Relaxed crystal structures

Hf2CO (R-3m), relaxed in r2SCAN:
{"group": "R-3m", "cell": {"a": 3.245, "c": 16.065}, "sites": [["Hf", "6c", 0, 0, 0.2579], ["C", "3a", 0, 0, 0], ["O", "3b", 0, 0, 0.5]]}

Zr2Nb2C3O (R-3m), relaxed in r2SCAN:
{"group": "R-3m", "cell": {"a": 3.215, "c": 31.959}, "sites": [["O", "3a", 0, 0, 0], ["Zr", "6c", 0, 0, 0.3798], ["C", "6c", 0, 0, 0.7528], ["Nb", "6c", 0, 0, 0.1257], ["C", "3b", 0, 0, 0.5]]}

Nb5C4O (R-3m), relaxed in r2SCAN:
{"group": "R-3m", "cell": {"a": 3.156, "c": 39.432}, "sites": [["O", "3a", 0, 0, 0], ["Nb", "6c", 0, 0, 0.7052], ["C", "6c", 0, 0, 0.4004], ["Nb", "6c", 0, 0, 0.1], ["C", "6c", 0, 0, 0.8004], ["Nb", "3b", 0, 0, 0.5]]}

Ti2Ta3C4O (R-3m), relaxed in r2SCAN:
{"group": "R-3m", "cell": {"a": 3.12, "c": 38.153}, "sites": [["O", "3a", 0, 0, 0], ["Ti", "6c", 0, 0, 0.7024], ["C", "6c", 0, 0, 0.3975], ["Ta", "6c", 0, 0, 0.0983], ["C", "6c", 0, 0, 0.7998], ["Ta", "3b", 0, 0, 0.5]]}

Zr2Nb3C4O (R-3m), relaxed in r2SCAN:
{"group": "R-3m", "cell": {"a": 3.218, "c": 39.459}, "sites": [["O", "3a", 0, 0, 0], ["Zr", "6c", 0, 0, 0.7046], ["C", "6c", 0, 0, 0.4025], ["Nb", "6c", 0, 0, 0.1014], ["C", "6c", 0, 0, 0.8015], ["Nb", "3b", 0, 0, 0.5]]}

Zr2Nb3C4O (R-3m), relaxed in PBEsol:
{"group": "R-3m", "cell": {"a": 3.189, "c": 39.224}, "sites": [["O", "3a", 0, 0, 0], ["Zr", "6c", 0, 0, 0.7039], ["C", "6c", 0, 0, 0.4027], ["Nb", "6c", 0, 0, 0.1014], ["C", "6c", 0, 0, 0.8012], ["Nb", "3b", 0, 0, 0.5]]}

Zr2Ta3C4O (R-3m), relaxed in r2SCAN:
{"group": "R-3m", "cell": {"a": 3.2, "c": 39.482}, "sites": [["O", "3a", 0, 0, 0], ["Zr", "6c", 0, 0, 0.7044], ["C", "6c", 0, 0, 0.4033], ["Ta", "6c", 0, 0, 0.1014], ["C", "6c", 0, 0, 0.8015], ["Ta", "3b", 0, 0, 0.5]]}

Nb5C4O2 (P-3m1), relaxed in r2SCAN:
{"group": "P-3m1", "cell": {"a": 3.155, "c": 14.802}, "sites": [["Nb", "1a", 0, 0, 0], ["C", "2d", "1/3", "2/3", 0.0871], ["Nb", "2d", "1/3", "2/3", 0.8232], ["C", "2c", 0, 0, 0.2639], ["Nb", "2d", "1/3", "2/3", 0.3476], ["O", "2d", "1/3", "2/3", 0.5827]]}

Nb6C5O2 (R-3m), relaxed in r2SCAN:
{"group": "R-3m", "cell": {"a": 3.157, "c": 52.142}, "sites": [["C", "3a", 0, 0, 0], ["Nb", "6c", 0, 0, 0.3578], ["C", "6c", 0, 0, 0.7163], ["Nb", "6c", 0, 0, 0.0752], ["C", "6c", 0, 0, 0.4331], ["Nb", "6c", 0, 0, 0.7902], ["O", "6c", 0, 0, 0.1433]]}

LiNb6C5O2 (R-3m), relaxed in r2SCAN:
{"group": "R-3m", "cell": {"a": 3.145, "c": 53.714}, "sites": [["C", "3a", 0, 0, 0], ["Nb", "6c", 0, 0, 0.3569], ["C", "6c", 0, 0, 0.715], ["Nb", "6c", 0, 0, 0.0735], ["C", "6c", 0, 0, 0.4303], ["Nb", "6c", 0, 0, 0.7856], ["O", "6c", 0, 0, 0.1429], ["Li", "3b", 0, 0, 0.5]]}

LiNb5C4O2 (P-3m1), relaxed in r2SCAN:
{"group": "P-3m1", "cell": {"a": 3.134, "c": 15.371}, "sites": [["Nb", "1a", 0, 0, 0], ["C", "2d", "1/3", "2/3", 0.0846], ["Nb", "2d", "1/3", "2/3", 0.8277], ["C", "2c", 0, 0, 0.2555], ["Nb", "2d", "1/3", "2/3", 0.3329], ["O", "2d", "1/3", "2/3", 0.5831], ["Li", "1b", 0, 0, 0.5]]}

Zr2CO (I41/amd), relaxed in r2SCAN:
{"group": "I4_1/amd", "origin": 1, "cell": {"a": 4.633, "c": 9.413}, "sites": [["C", "4a", 0, 0, 0], ["O", "4b", 0, 0, 0.5], ["Zr", "8e", 0, 0, 0.2379]]}

Nb4C3O2 (R-3m), relaxed in r2SCAN:
{"group": "R-3m", "cell": {"a": 3.151, "c": 36.662}, "sites": [["C", "3a", 0, 0, 0], ["Nb", "6c", 0, 0, 0.7029], ["C", "6c", 0, 0, 0.4044], ["Nb", "6c", 0, 0, 0.105], ["O", "6c", 0, 0, 0.7999]]}

Nb4C3O2 (P-3m1), relaxed in r2SCAN:
{"group": "P-3m1", "cell": {"a": 3.108, "c": 12.733}, "sites": [["C", "1a", 0, 0, 0], ["Nb", "2d", "1/3", "2/3", 0.1065], ["C", "2d", "1/3", "2/3", 0.7969], ["Nb", "2c", 0, 0, 0.3075], ["O", "2d", "1/3", "2/3", 0.6047]]}

Nb4C3O2 (C2/m), relaxed in r2SCAN:
{"group": "C2/m", "cell": {"a": 10.684, "b": 3.11, "c": 7.888, "beta": 124.68}, "sites": [["Nb", "4i", 0.219, 0, 0.7843], ["Nb", "4i", 0.403, 0, 0.6139], ["C", "4i", 0.1791, 0, 0.2829], ["C", "2c", 0, 0, 0.5], ["O", "4i", 0.3698, 0, 0.116]]}

Nb4C3O2 (Cm), relaxed in r2SCAN:
{"group": "Cm", "cell": {"a": 9.976, "b": 4.341, "c": 7.101, "beta": 135.73}, "sites": [["Nb", "2a", 0.2, 0, 0.8], ["Nb", "2a", 0.395, 0, 0.5534], ["Nb", "2a", 0.7543, 0, 0.1327], ["Nb", "2a", 0.6169, 0, 0.4133], ["C", "2a", 0.7057, 0, 0.7822], ["C", "2a", 0.8967, 0, 0.5643], ["C", "2a", 0.3012, 0, 0.1802], ["O", "2a", 0.102, 0, 0.3963], ["O", "2a", 0.4981, 0, -0.0191]]}
